Relaxed structures from a DFT study of the etch step (*O)3Si(OH) + HF(g) + H2O(g) → (*O)3SiF + H2O(g) + H2O(g) (HF replacing OH, with H2O as the proton's relay) on amorphous SiO2 with 4.1 OH per nm²

They can include metastable forms and reference structures, such as a clean host or a free molecule. Learned potentials proposed many of the starting structures, and made any amorphous part.

A slab (FH15O61Si29), relaxed in r2SCAN+rVV10 with the first 34 atoms held:
106
Lattice="12.0481 0 0 -0.1842 12.0409 0 0 0 27.5" pbc="T T F"
H 6.495 8.504 6
H 1.397 2.37 6.221
H 5.891 4.253 6.189
H 11.44 11.547 6.235
O 0.269 11.591 6.618
O 0.771 2.226 6.933
O 8.161 3.645 7.092
H 10.633 4.226 7.212
Si 6.606 3.958 7.436
Si 6.571 8.685 7.449
Si 0.771 0.764 7.654
O 7.192 10.182 7.743
H 2.94 4.14 7.884
Si 9.444 3.98 8.027
O 5.941 2.668 8.148
O 7.549 7.546 8.092
O 5.076 8.57 8.086
O 2.237 0.405 8.21
O 6.488 5.182 8.481
O 9.145 0.083 8.704
O 11.695 0.874 8.784
O 9.067 5.368 8.81
O 3.884 10.753 8.875
O 9.703 2.679 8.951
Si 7.654 6.183 8.968
Si 7.948 10.878 9
Si 3.326 0.06 9.347
Si 10.2 1.178 9.301
Si 4.285 9.267 9.312
O 8.806 9.659 9.647
O 2.968 8.441 9.835
O 6.863 11.426 10.101
O 5.329 9.28 10.562
O 2.308 11.819 10.685
Si 3.012 4.297 9.329
O 3.016 5.893 9.45
O 4.471 1.164 9.661
Si 5.361 2.517 9.665
O 4.382 3.747 9.988
O 1.806 3.592 10.154
O 7.336 6.415 10.543
Si 2.851 7.017 10.567
O 6.533 2.627 10.795
O 10.339 1.091 10.903
Si 9.193 9.474 11.218
O 1.408 6.783 11.264
O 10.674 10.013 11.499
O 11.734 3.261 11.552
O 4.138 7.022 11.568
Si 1.302 3.315 11.673
O 8.999 7.966 11.729
Si 7.1 11.49 11.702
O 9.044 3.179 11.775
Si 10.453 2.359 11.914
Si 4.959 8.395 11.908
Si 7.607 2.443 11.994
Si 7.658 7.077 11.979
Si 2.013 0.286 12.139
O 7.945 0.866 12.052
O 8.18 10.372 12.107
O 1.96 1.919 12.221
O 0.328 11.806 12.37
O 6.406 7.997 12.486
O 1.686 4.579 12.639
Si 1.164 6.127 12.735
O 5.849 11.313 12.711
O 3.959 9.252 12.841
Si 11.437 10.579 12.803
O 7.937 6.053 13.194
O 11.693 6.183 13.299
O 0.252 9.332 13.338
O 2.753 11.617 13.272
O 10.712 1.813 13.407
O 7.114 2.783 13.502
O 1.96 7.176 13.703
O 10.395 11.227 13.901
Si 3.357 10.261 13.953
Si 1.158 8.445 14.363
Si 5.931 11.276 14.36
Si 10.27 0.691 14.47
H 8.011 10.443 14.463
O 8.72 0.95 14.815
Si 7.349 1.85 14.827
Si 8.216 6.475 14.757
Si 11.23 6.538 14.843
O 9.717 7.094 14.838
O 6.189 0.741 14.91
O 2.27 9.494 14.884
O 7.14 10.303 14.853
O 4.564 10.666 14.931
H 7.1 8.442 15.117
O 7.134 7.5 15.341
O 0.12 7.773 15.4
O 8.17 5.126 15.666
O 11.445 5.191 15.685
O 11.034 0.913 15.895
H 11.967 0.703 15.977
H 7.456 3.724 15.967
O 7.303 2.761 16.15
H 8.743 5.132 16.461
H 11.002 5.067 16.543
H 10.104 1.884 17.208
H 8.617 2.342 17.294
F 9.824 4.724 17.722
O 9.477 2.381 17.766
H 9.729 3.678 17.781

A slab (FH15O61Si29), relaxed in r2SCAN+rVV10 with the first 34 atoms held:
106
Lattice="12.0481 0 0 -0.1842 12.0409 0 0 0 27.5" pbc="T T F"
H 6.495 8.504 6
H 1.397 2.37 6.221
H 5.891 4.253 6.189
H 11.44 11.547 6.235
O 0.269 11.591 6.618
O 0.771 2.226 6.933
O 8.161 3.645 7.092
H 10.633 4.226 7.212
Si 6.606 3.958 7.436
Si 6.571 8.685 7.449
Si 0.771 0.764 7.654
O 7.192 10.182 7.743
H 2.94 4.14 7.884
Si 9.444 3.98 8.027
O 5.941 2.668 8.148
O 7.549 7.546 8.092
O 5.076 8.57 8.086
O 2.237 0.405 8.21
O 6.488 5.182 8.481
O 9.145 0.083 8.704
O 11.695 0.874 8.784
O 9.067 5.368 8.81
O 3.884 10.753 8.875
O 9.703 2.679 8.951
Si 7.654 6.183 8.968
Si 7.948 10.878 9
Si 3.326 0.06 9.347
Si 10.2 1.178 9.301
Si 4.285 9.267 9.312
O 8.806 9.659 9.647
O 2.968 8.441 9.835
O 6.863 11.426 10.101
O 5.329 9.28 10.562
O 2.308 11.819 10.685
Si 3.009 4.3 9.332
O 2.998 5.894 9.473
O 4.471 1.166 9.662
Si 5.361 2.519 9.665
O 4.381 3.752 9.985
O 1.804 3.594 10.159
O 7.335 6.405 10.545
Si 2.841 7.026 10.585
O 6.534 2.639 10.796
O 10.355 1.089 10.901
Si 9.202 9.471 11.213
O 1.404 6.795 11.306
O 10.698 9.979 11.47
O 11.74 3.266 11.569
O 4.128 7.037 11.586
Si 1.307 3.314 11.679
O 9.001 7.96 11.722
Si 7.116 11.496 11.703
O 9.063 3.185 11.761
Si 10.464 2.35 11.921
Si 4.959 8.407 11.913
O 7.971 0.874 12.017
Si 7.627 2.446 11.977
Si 7.656 7.083 11.974
Si 2.016 0.29 12.139
O 8.191 10.371 12.1
O 1.969 1.922 12.221
O 0.334 11.801 12.347
O 6.409 8.004 12.479
O 1.695 4.575 12.653
O 5.876 11.354 12.733
Si 1.177 6.12 12.773
Si 11.462 10.557 12.769
O 3.984 9.274 12.858
O 7.926 6.079 13.214
O 0.309 9.317 13.285
O 2.766 11.631 13.267
O 10.712 1.806 13.414
O 11.708 6.136 13.375
O 7.162 2.775 13.497
O 1.966 7.163 13.75
O 10.399 11.174 13.845
Si 3.377 10.293 13.961
Si 1.19 8.474 14.361
Si 5.949 11.329 14.384
Si 10.338 0.629 14.464
H 8.047 10.583 14.63
Si 8.195 6.585 14.75
O 8.76 0.871 14.771
Si 7.445 1.837 14.81
O 9.706 7.194 14.79
O 6.229 0.79 14.95
Si 11.211 6.635 14.857
O 2.301 9.51 14.89
O 7.148 10.348 14.886
O 4.578 10.716 14.939
H 7.122 8.583 15.101
O 7.135 7.635 15.316
O 0.119 7.847 15.402
O 8.133 5.277 15.729
O 11.236 0.701 15.792
H 7.545 3.763 15.906
O 11.339 5.356 15.86
O 7.572 2.795 16.101
H 10.518 3.6 16.192
H 11.052 1.424 16.41
H 9.222 2.84 16.637
H 8.474 5.444 16.626
H 11.132 5.561 16.784
O 10.143 3.065 16.916
H 9.838 4.259 17.786
F 9.63 5.177 18.074

A slab (FH15O61Si29), relaxed in r2SCAN+rVV10 with the first 34 atoms held:
106
Lattice="12.0481 0 0 -0.1842 12.0409 0 0 0 27.5" pbc="T T F"
H 6.495 8.504 6
H 1.397 2.37 6.221
H 5.891 4.253 6.189
H 11.44 11.547 6.235
O 0.269 11.591 6.618
O 0.771 2.226 6.933
O 8.161 3.645 7.092
H 10.633 4.226 7.212
Si 6.606 3.958 7.436
Si 6.571 8.685 7.449
Si 0.771 0.764 7.654
O 7.192 10.182 7.743
H 2.94 4.14 7.884
Si 9.444 3.98 8.027
O 5.941 2.668 8.148
O 7.549 7.546 8.092
O 5.076 8.57 8.086
O 2.237 0.405 8.21
O 6.488 5.182 8.481
O 9.145 0.083 8.704
O 11.695 0.874 8.784
O 9.067 5.368 8.81
O 3.884 10.753 8.875
O 9.703 2.679 8.951
Si 7.654 6.183 8.968
Si 7.948 10.878 9
Si 3.326 0.06 9.347
Si 10.2 1.178 9.301
Si 4.285 9.267 9.312
O 8.806 9.659 9.647
O 2.968 8.441 9.835
O 6.863 11.426 10.101
O 5.329 9.28 10.562
O 2.308 11.819 10.685
Si 3.011 4.293 9.328
O 3 5.888 9.464
O 4.471 1.166 9.662
Si 5.362 2.518 9.667
O 4.385 3.753 9.986
O 1.809 3.568 10.14
O 7.347 6.421 10.545
Si 2.841 7.02 10.574
O 6.527 2.635 10.808
O 10.345 1.09 10.902
Si 9.196 9.492 11.215
O 1.399 6.788 11.28
O 10.682 10.022 11.468
O 11.751 3.254 11.558
O 4.13 7.027 11.575
O 9.057 3.192 11.729
Si 1.32 3.299 11.665
O 9.015 7.981 11.733
Si 7.099 11.497 11.706
Si 10.458 2.362 11.907
Si 4.96 8.397 11.91
O 7.954 0.872 12.045
Si 7.63 2.45 11.981
Si 7.676 7.096 11.973
Si 2.008 0.282 12.139
O 8.167 10.368 12.099
O 1.984 1.914 12.221
O 0.315 11.825 12.345
O 6.405 7.983 12.491
O 1.73 4.566 12.616
Si 1.166 6.096 12.738
O 5.841 11.353 12.719
Si 11.438 10.588 12.777
O 3.981 9.246 12.869
O 7.994 6.089 13.193
O 11.699 6.074 13.327
O 0.266 9.338 13.296
O 2.733 11.592 13.266
O 10.667 1.842 13.412
O 7.207 2.799 13.513
O 1.924 7.153 13.728
O 10.378 11.209 13.853
Si 3.338 10.253 13.965
Si 1.114 8.439 14.35
Si 5.905 11.348 14.368
Si 10.345 0.667 14.474
O 8.764 0.878 14.834
Si 7.448 1.848 14.824
Si 8.21 6.456 14.77
O 6.212 0.814 14.922
Si 11.372 6.331 14.93
H 7.429 8.702 14.934
O 2.257 9.459 14.884
O 7.14 10.417 14.883
O 4.544 10.714 14.931
H 8.004 10.846 14.866
O 9.776 6.365 15.112
O 0.014 7.771 15.339
O 7.518 7.798 15.279
O 7.441 5.322 15.694
O 11.294 0.741 15.759
O 0.018 5.211 15.838
H 7.484 3.784 15.933
O 7.504 2.806 16.125
H 6.619 5.669 16.052
H 11.606 4.465 16.248
H 11.33 1.565 16.274
F 11.064 3.054 17.117
H 8.354 2.597 17.518
H 10.211 2.874 17.651
O 9.027 2.531 18.246
H 8.748 3.12 18.951

A slab (FH11O59Si29), relaxed in r2SCAN+rVV10 with the first 34 atoms held:
100
Lattice="12.0481 0 0 -0.1842 12.0409 0 0 0 27.5" pbc="T T F"
H 6.495 8.504 6
H 1.397 2.37 6.221
H 5.891 4.253 6.189
H 11.44 11.547 6.235
O 0.269 11.591 6.618
O 0.771 2.226 6.933
O 8.161 3.645 7.092
H 10.633 4.226 7.212
Si 6.606 3.958 7.436
Si 6.571 8.685 7.449
Si 0.771 0.764 7.654
O 7.192 10.182 7.743
H 2.94 4.14 7.884
Si 9.444 3.98 8.027
O 5.941 2.668 8.148
O 7.549 7.546 8.092
O 5.076 8.57 8.086
O 2.237 0.405 8.21
O 6.488 5.182 8.481
O 9.145 0.083 8.704
O 11.695 0.874 8.784
O 9.067 5.368 8.81
O 3.884 10.753 8.875
O 9.703 2.679 8.951
Si 7.654 6.183 8.968
Si 7.948 10.878 9
Si 3.326 0.06 9.347
Si 10.2 1.178 9.301
Si 4.285 9.267 9.312
O 8.806 9.659 9.647
O 2.968 8.441 9.835
O 6.863 11.426 10.101
O 5.329 9.28 10.562
O 2.308 11.819 10.685
Si 3.012 4.295 9.331
O 3.002 5.891 9.464
O 4.47 1.166 9.66
Si 5.365 2.516 9.669
O 4.384 3.749 9.986
O 1.806 3.592 10.159
O 7.324 6.415 10.539
Si 2.848 7.022 10.576
O 6.529 2.627 10.808
O 10.35 1.091 10.902
Si 9.202 9.474 11.213
O 1.407 6.79 11.292
O 10.693 9.985 11.492
O 11.73 3.271 11.555
O 4.134 7.029 11.577
Si 1.298 3.309 11.673
O 9.001 7.961 11.717
Si 7.111 11.491 11.704
O 9.046 3.18 11.769
Si 10.452 2.357 11.917
Si 4.958 8.404 11.91
O 7.96 0.865 12.04
Si 7.612 2.439 12.006
Si 7.653 7.088 11.964
Si 2.016 0.283 12.143
O 8.19 10.367 12.1
O 1.953 1.916 12.219
O 0.341 11.782 12.372
O 6.406 8.002 12.486
O 1.688 4.571 12.65
O 5.869 11.314 12.724
Si 1.182 6.119 12.757
O 3.963 9.259 12.846
Si 11.437 10.568 12.803
O 7.936 6.066 13.183
O 0.246 9.31 13.35
O 2.776 11.628 13.268
O 10.717 1.817 13.406
O 11.712 6.139 13.363
O 7.143 2.773 13.519
O 1.964 7.17 13.731
O 10.369 11.207 13.865
Si 3.38 10.283 13.957
Si 1.187 8.466 14.371
Si 5.962 11.285 14.376
Si 10.311 0.672 14.473
H 8.048 10.48 14.558
Si 8.226 6.519 14.726
O 8.759 0.946 14.82
Si 11.206 6.648 14.831
O 9.709 7.205 14.769
O 6.234 0.741 14.934
Si 7.396 1.858 14.866
O 2.294 9.508 14.886
O 7.154 10.286 14.864
O 4.589 10.673 14.935
H 7.079 8.445 15.133
O 7.132 7.499 15.35
O 0.152 7.787 15.428
O 8.297 5.159 15.627
O 11.259 0.73 15.778
F 11.228 5.409 15.821
H 7.495 3.718 16.021
O 7.331 2.769 16.174
H 8.977 5.162 16.308
H 11.2 1.483 16.368

A slab (FH11O59Si29), relaxed in r2SCAN+rVV10 with the first 34 atoms held:
100
Lattice="12.0481 0 0 -0.1842 12.0409 0 0 0 27.5" pbc="T T F"
H 6.495 8.504 6
H 1.397 2.37 6.221
H 5.891 4.253 6.189
H 11.44 11.547 6.235
O 0.269 11.591 6.618
O 0.771 2.226 6.933
O 8.161 3.645 7.092
H 10.633 4.226 7.212
Si 6.606 3.958 7.436
Si 6.571 8.685 7.449
Si 0.771 0.764 7.654
O 7.192 10.182 7.743
H 2.94 4.14 7.884
Si 9.444 3.98 8.027
O 5.941 2.668 8.148
O 7.549 7.546 8.092
O 5.076 8.57 8.086
O 2.237 0.405 8.21
O 6.488 5.182 8.481
O 9.145 0.083 8.704
O 11.695 0.874 8.784
O 9.067 5.368 8.81
O 3.884 10.753 8.875
O 9.703 2.679 8.951
Si 7.654 6.183 8.968
Si 7.948 10.878 9
Si 3.326 0.06 9.347
Si 10.2 1.178 9.301
Si 4.285 9.267 9.312
O 8.806 9.659 9.647
O 2.968 8.441 9.835
O 6.863 11.426 10.101
O 5.329 9.28 10.562
O 2.308 11.819 10.685
Si 3.012 4.296 9.33
O 3.003 5.892 9.463
O 4.47 1.166 9.66
Si 5.364 2.517 9.668
O 4.384 3.751 9.986
O 1.807 3.592 10.158
O 7.331 6.408 10.544
Si 2.845 7.022 10.575
O 6.53 2.631 10.803
O 10.352 1.092 10.901
Si 9.199 9.474 11.216
O 1.404 6.791 11.289
O 10.689 9.986 11.496
O 11.732 3.273 11.553
O 4.13 7.031 11.58
Si 1.299 3.31 11.673
O 8.999 7.962 11.721
Si 7.111 11.496 11.703
O 9.05 3.186 11.759
Si 10.454 2.36 11.913
Si 4.957 8.403 11.91
O 7.966 0.87 12.028
Si 7.617 2.444 11.995
Si 7.653 7.085 11.969
Si 2.014 0.284 12.142
O 8.184 10.369 12.101
O 1.954 1.917 12.219
O 0.337 11.785 12.366
O 6.404 8 12.482
O 1.687 4.574 12.648
O 5.866 11.337 12.724
Si 1.177 6.121 12.755
O 3.969 9.263 12.849
Si 11.439 10.568 12.803
O 7.931 6.079 13.207
O 0.253 9.313 13.347
O 2.77 11.627 13.268
O 10.712 1.822 13.404
O 11.706 6.146 13.356
O 7.151 2.779 13.508
O 1.964 7.169 13.727
O 10.376 11.207 13.87
Si 3.379 10.284 13.958
Si 1.186 8.463 14.371
Si 5.952 11.314 14.375
Si 10.31 0.674 14.468
H 8.051 10.555 14.575
Si 8.204 6.577 14.739
O 8.748 0.922 14.795
Si 11.208 6.634 14.836
O 9.712 7.197 14.786
O 6.22 0.77 14.937
Si 7.405 1.862 14.853
O 2.298 9.503 14.888
O 7.159 10.333 14.868
O 4.586 10.688 14.935
H 7.126 8.566 15.115
O 7.149 7.617 15.332
O 0.151 7.785 15.425
O 8.177 5.254 15.7
O 11.243 0.749 15.782
F 11.264 5.392 15.81
H 7.55 3.734 15.966
O 7.39 2.788 16.15
H 11.204 1.531 16.336
H 8.447 5.44 16.605

A slab (FH11O59Si29), relaxed in r2SCAN+rVV10 with the first 34 atoms held:
100
Lattice="12.0481 0 0 -0.1842 12.0409 0 0 0 27.5" pbc="T T F"
H 6.495 8.504 6
H 1.397 2.37 6.221
H 5.891 4.253 6.189
H 11.44 11.547 6.236
O 0.269 11.59 6.618
O 0.771 2.226 6.933
O 8.161 3.645 7.092
H 10.634 4.226 7.212
Si 6.606 3.958 7.436
Si 6.571 8.685 7.449
Si 0.771 0.764 7.654
O 7.192 10.182 7.744
H 2.94 4.14 7.884
Si 9.444 3.98 8.027
O 5.941 2.668 8.148
O 7.549 7.546 8.092
O 5.076 8.57 8.086
O 2.237 0.405 8.21
O 6.488 5.182 8.481
O 9.145 0.083 8.704
O 11.695 0.874 8.784
O 9.067 5.368 8.81
O 3.884 10.753 8.875
O 9.703 2.679 8.951
Si 7.654 6.183 8.968
Si 7.948 10.878 9
Si 3.326 0.06 9.346
Si 10.2 1.178 9.301
Si 4.285 9.267 9.312
O 8.806 9.659 9.647
O 2.968 8.441 9.835
O 6.863 11.426 10.101
O 5.329 9.28 10.562
O 2.308 11.819 10.685
Si 3.013 4.295 9.331
O 3.006 5.891 9.462
O 4.471 1.165 9.66
Si 5.366 2.516 9.671
O 4.384 3.749 9.986
O 1.806 3.594 10.158
O 7.322 6.42 10.536
Si 2.85 7.021 10.574
O 6.528 2.626 10.813
O 10.35 1.092 10.901
Si 9.2 9.474 11.214
O 1.409 6.792 11.289
O 10.688 9.992 11.494
O 11.729 3.273 11.552
O 4.135 7.028 11.577
Si 1.297 3.31 11.672
O 9.002 7.961 11.717
Si 7.109 11.489 11.704
O 9.045 3.178 11.775
Si 10.453 2.358 11.916
Si 4.959 8.403 11.911
O 7.961 0.862 12.037
Si 7.611 2.436 12.012
Si 7.654 7.087 11.963
Si 2.014 0.284 12.142
O 8.185 10.364 12.102
O 1.953 1.917 12.217
O 0.337 11.786 12.371
O 6.406 8 12.49
O 1.686 4.573 12.648
O 5.867 11.313 12.725
Si 1.181 6.12 12.753
O 3.961 9.256 12.846
Si 11.433 10.574 12.805
O 7.938 6.055 13.172
O 0.243 9.314 13.346
O 2.771 11.626 13.267
O 10.724 1.817 13.403
O 11.708 6.147 13.353
O 7.144 2.759 13.528
O 1.961 7.171 13.729
O 10.37 11.211 13.874
Si 3.376 10.282 13.955
Si 1.183 8.466 14.365
Si 5.959 11.274 14.377
Si 10.31 0.688 14.474
H 8.027 10.427 14.509
Si 8.232 6.474 14.724
O 8.75 0.917 14.814
Si 11.199 6.653 14.819
O 9.698 7.2 14.757
O 6.231 0.726 14.943
Si 7.394 1.842 14.874
O 2.288 9.508 14.885
O 7.143 10.261 14.858
O 4.582 10.668 14.936
H 7.034 8.357 15.136
O 7.114 7.418 15.368
O 0.142 7.792 15.421
O 8.341 5.113 15.614
O 11.265 0.925 15.755
F 11.216 5.409 15.804
H 7.515 3.69 16.062
H 9.181 4.98 16.067
O 7.329 2.742 16.189
H 11.072 0.485 16.583

A slab (FH11O59Si29), relaxed in r2SCAN+rVV10 with the first 34 atoms held:
100
Lattice="12.0481 0 0 -0.1842 12.0409 0 0 0 27.5" pbc="T T F"
H 6.495 8.504 6
H 1.397 2.37 6.221
H 5.891 4.253 6.189
H 11.44 11.547 6.235
O 0.269 11.591 6.618
O 0.771 2.226 6.933
O 8.161 3.645 7.092
H 10.633 4.226 7.212
Si 6.606 3.958 7.436
Si 6.571 8.685 7.449
Si 0.771 0.764 7.654
O 7.192 10.182 7.743
H 2.94 4.14 7.884
Si 9.444 3.98 8.027
O 5.941 2.668 8.148
O 7.549 7.546 8.092
O 5.076 8.57 8.086
O 2.237 0.405 8.21
O 6.488 5.182 8.481
O 9.145 0.083 8.704
O 11.695 0.874 8.784
O 9.067 5.368 8.81
O 3.884 10.753 8.875
O 9.703 2.679 8.951
Si 7.654 6.183 8.968
Si 7.948 10.878 9
Si 3.326 0.06 9.347
Si 10.2 1.178 9.301
Si 4.285 9.267 9.312
O 8.806 9.659 9.647
O 2.968 8.441 9.835
O 6.863 11.426 10.101
O 5.329 9.28 10.562
O 2.308 11.819 10.685
Si 3.019 4.285 9.325
O 3.018 5.882 9.456
O 4.472 1.163 9.66
Si 5.366 2.513 9.665
O 4.388 3.746 9.99
O 1.812 3.556 10.128
O 7.331 6.418 10.54
Si 2.855 7.016 10.56
O 6.538 2.629 10.79
O 10.359 1.099 10.902
O 1.404 6.78 11.249
Si 9.178 9.493 11.221
O 10.654 10.034 11.505
O 11.757 3.266 11.561
O 4.129 7.028 11.577
O 9.059 3.198 11.728
Si 1.326 3.286 11.653
O 9.018 7.971 11.698
Si 7.09 11.507 11.713
Si 10.46 2.372 11.906
Si 4.971 8.392 11.914
O 7.971 0.875 12.026
Si 7.631 2.451 11.974
Si 7.69 7.082 11.964
Si 1.993 0.266 12.137
O 8.131 10.351 12.105
O 1.971 1.899 12.22
O 0.304 11.804 12.353
O 6.407 7.95 12.507
O 1.767 4.556 12.594
Si 1.19 6.078 12.697
O 5.835 11.399 12.738
Si 11.404 10.596 12.817
O 4.008 9.237 12.894
O 8.042 6.052 13.156
O 11.717 6.012 13.277
O 2.709 11.565 13.26
O 10.674 1.859 13.413
O 0.2 9.329 13.361
O 7.164 2.816 13.481
O 1.912 7.145 13.701
O 10.367 11.249 13.893
Si 3.332 10.244 13.972
Si 1.093 8.413 14.355
Si 5.874 11.409 14.395
Si 10.288 0.711 14.482
Si 8.363 6.493 14.701
O 8.714 0.928 14.807
Si 7.41 1.929 14.842
H 7.613 8.722 14.805
O 6.179 0.876 14.945
Si 11.412 6.237 14.872
O 8.336 8.08 14.895
O 2.249 9.425 14.878
O 7.065 10.442 14.937
O 4.506 10.762 14.94
H 7.949 10.826 14.939
O 9.853 6.043 15.136
O 0.016 7.668 15.338
H 6.43 5.82 15.615
F 0.102 5.102 15.683
O 7.37 5.638 15.685
O 11.209 0.812 15.8
H 7.481 3.864 15.985
O 7.512 2.898 16.108
H 11.174 1.609 16.334
